Relaxed surfaces of GeNbTc2 (Fm-3m)

Miller indices refer to the conventional cell with roughly a = 6.2 Å. A slab's termination, or an adsorbate's site, needn't be the most stable one. Unless it was free, the lattice is the bulk crystal's, which may come from another functional.

A (110) slab (14 Ge, 14 Nb and 28 Tc atoms), relaxed in r2SCAN:
56
Lattice="6.2082 0 0 0 8.7797 0 0 0 27.9495" pbc="T T F"
Ge 6.207 4.383 7.295
Ge 6.207 8.775 7.295
Nb 3.103 4.384 7.371
Nb 3.103 8.774 7.371
Tc 1.489 2.189 7.475
Tc 4.717 2.189 7.475
Tc 1.487 6.579 7.475
Tc 4.718 6.579 7.475
Tc 1.576 4.384 9.514
Tc 4.63 4.384 9.514
Tc 1.576 8.774 9.514
Tc 4.63 8.774 9.514
Ge 3.103 2.189 9.571
Nb 6.207 2.189 9.594
Ge 3.103 6.579 9.571
Nb 6.207 6.579 9.594
Nb 3.103 4.384 11.745
Nb 3.103 8.774 11.745
Tc 1.55 2.189 11.758
Tc 4.656 2.189 11.758
Ge 6.207 4.384 11.765
Tc 1.55 6.579 11.758
Tc 4.655 6.579 11.758
Ge 6.207 8.774 11.765
Ge 3.103 2.189 13.948
Nb 6.207 2.189 13.948
Tc 1.554 4.384 13.948
Tc 4.651 4.384 13.948
Ge 3.103 6.579 13.948
Nb 6.207 6.579 13.948
Tc 1.554 8.774 13.948
Tc 4.651 8.774 13.948
Tc 1.55 2.189 16.138
Tc 4.656 2.189 16.138
Ge 6.207 4.384 16.13
Tc 1.55 6.579 16.138
Tc 4.655 6.579 16.138
Ge 6.207 8.774 16.13
Nb 3.103 4.384 16.151
Nb 3.103 8.774 16.151
Ge 3.103 2.189 18.325
Nb 6.207 2.189 18.302
Ge 3.103 6.579 18.325
Nb 6.207 6.579 18.301
Tc 1.576 4.384 18.381
Tc 4.63 4.384 18.381
Tc 1.576 8.774 18.381
Tc 4.63 8.774 18.381
Tc 1.489 2.189 20.421
Tc 4.717 2.189 20.421
Tc 1.487 6.579 20.421
Tc 4.718 6.579 20.421
Nb 3.103 4.384 20.524
Nb 3.103 8.774 20.524
Ge 6.207 4.383 20.601
Ge 6.207 8.775 20.601

A (100) slab (5 Ge, 5 Nb and 10 Tc atoms), relaxed in r2SCAN with the first 8 atoms held:
20
Lattice="4.3898 0 0 0 4.3898 0 0 0 28.7483" pbc="T T F"
Ge 0 0 12.046
Nb 2.195 2.195 12.046
Tc 2.195 0 13.598
Tc 0 2.195 13.598
Nb 0 0 15.15
Ge 2.195 2.195 15.15
Tc 2.195 0 16.702
Tc 0 2.195 16.702
Tc 1.905 0 7.521
Tc 0.493 2.195 7.485
Nb 4.217 0 8.918
Ge 2.391 2.195 8.993
Tc 2.115 0 10.481
Tc 0.067 2.195 10.459
Ge 0.001 0 18.182
Nb 2.196 2.195 18.218
Tc 2.197 0 19.844
Tc 0.001 2.195 19.844
Nb 0.002 0 21.247
Ge 2.195 2.195 21.307

A (331) slab (16 Ge, 16 Nb and 32 Tc atoms), relaxed in r2SCAN:
64
Lattice="8.7797 0 0 2.1949 9.5674 0 0 0 26.174" pbc="T T F"
Ge 2.21 9.368 7.608
Nb 6.602 6.141 7.903
Tc 4.549 7.925 8.131
Tc 8.637 7.928 8.116
Nb 2.185 6.444 8.212
Tc 8.756 4.938 8.605
Tc 4.429 5.006 8.606
Ge 6.568 3.437 8.708
Ge 2.221 3.519 8.739
Tc 8.795 2.121 9.105
Tc 4.384 2.11 9.205
Nb 6.627 0.625 9.432
Nb 2.16 0.637 9.456
Tc 6.584 8.424 9.514
Tc 2.201 8.486 9.946
Ge 4.358 7.02 10.406
Ge 8.815 7.008 10.38
Tc 6.588 5.557 10.496
Tc 2.197 5.528 10.601
Nb 4.398 4.017 10.987
Nb 8.776 4.016 11.004
Tc 2.196 2.49 11.327
Tc 6.591 2.493 11.279
Ge 4.383 0.951 11.586
Ge 8.791 1.005 11.645
Tc 4.387 9.106 11.999
Tc 8.781 9.093 11.964
Nb 6.583 7.596 12.272
Nb 2.198 7.568 12.425
Tc 8.77 6.048 12.751
Tc 4.397 6.058 12.774
Ge 2.2 4.518 13.112
Ge 6.58 4.546 13.062
Tc 4.383 3.006 13.4
Tc 8.789 3.016 13.423
Nb 6.581 1.496 13.749
Nb 2.197 1.468 13.902
Tc 2.193 9.538 14.21
Tc 6.588 9.525 14.175
Ge 8.768 8.059 14.529
Ge 4.397 8.113 14.588
Tc 6.584 6.574 14.847
Tc 2.189 6.571 14.895
Nb 4.381 5.047 15.187
Nb 8.783 5.048 15.17
Tc 6.582 3.536 15.573
Tc 2.192 3.507 15.678
Ge 4.422 2.044 15.768
Ge 8.745 2.056 15.794
Tc 6.579 0.577 16.228
Tc 2.196 0.64 16.66
Nb 2.153 8.439 16.742
Nb 6.62 8.427 16.718
Tc 4.396 6.954 16.969
Tc 8.765 6.942 17.069
Ge 6.558 5.545 17.435
Ge 2.211 5.627 17.466
Tc 4.351 4.058 17.568
Tc 8.803 4.126 17.569
Tc 4.231 1.139 18.043
Nb 6.595 2.62 17.962
Tc 8.922 1.136 18.058
Nb 2.178 2.923 18.271
Ge 8.764 9.264 18.566

A (210) slab (16 Ge, 16 Nb and 32 Tc atoms), relaxed in r2SCAN:
64
Lattice="6.2082 0 0 0 13.8819 0 0 0 25.8855" pbc="T T F"
Tc 1.862 2.261 7.702
Tc 4.346 2.261 7.702
Ge 0 0.128 7.985
Nb 3.104 13.79 8.057
Nb 0 6.748 8.208
Ge 3.104 6.848 8.204
Tc 1.63 4.764 8.739
Tc 4.579 4.764 8.739
Tc 1.49 11.917 8.858
Tc 4.718 11.917 8.858
Ge 0 9.768 9.411
Nb 3.104 9.767 9.402
Nb 0 2.734 9.53
Ge 3.104 2.802 9.778
Tc 1.585 0.681 10.121
Tc 4.624 0.681 10.121
Tc 1.515 7.63 10.104
Tc 4.693 7.63 10.104
Ge 0 5.527 10.833
Nb 3.104 5.568 10.85
Nb 0 12.504 10.904
Ge 3.104 12.466 10.883
Tc 1.585 10.379 11.491
Tc 4.623 10.379 11.491
Tc 1.513 3.486 11.613
Tc 4.695 3.486 11.613
Nb 3.104 1.337 12.231
Ge 3.104 8.33 12.244
Nb 0 8.359 12.241
Ge 0 1.356 12.257
Tc 1.555 6.266 12.907
Tc 4.653 6.266 12.907
Tc 1.549 13.169 12.978
Tc 4.659 13.169 12.978
Ge 3.104 4.196 13.628
Ge 0 11.105 13.642
Nb 3.104 11.076 13.645
Nb 0 4.215 13.655
Tc 1.591 2.066 14.272
Tc 4.617 2.066 14.272
Tc 1.519 9.055 14.394
Tc 4.689 9.055 14.394
Nb 3.104 6.931 14.982
Ge 0 6.968 15.002
Nb 0 13.866 15.036
Ge 3.104 0.026 15.053
Tc 1.52 4.872 15.765
Tc 4.689 4.872 15.765
Tc 1.589 11.804 15.781
Tc 4.619 11.804 15.781
Ge 0 2.75 16.107
Nb 3.104 2.818 16.355
Nb 0 9.667 16.483
Ge 3.104 9.667 16.474
Tc 1.614 7.517 17.027
Tc 4.594 7.517 17.027
Tc 1.474 0.789 17.147
Tc 4.734 0.789 17.147
Ge 0 12.586 17.681
Nb 3.104 12.687 17.678
Nb 0 5.644 17.829
Ge 3.104 5.425 17.901
Tc 1.242 3.291 18.183
Tc 4.966 3.291 18.183
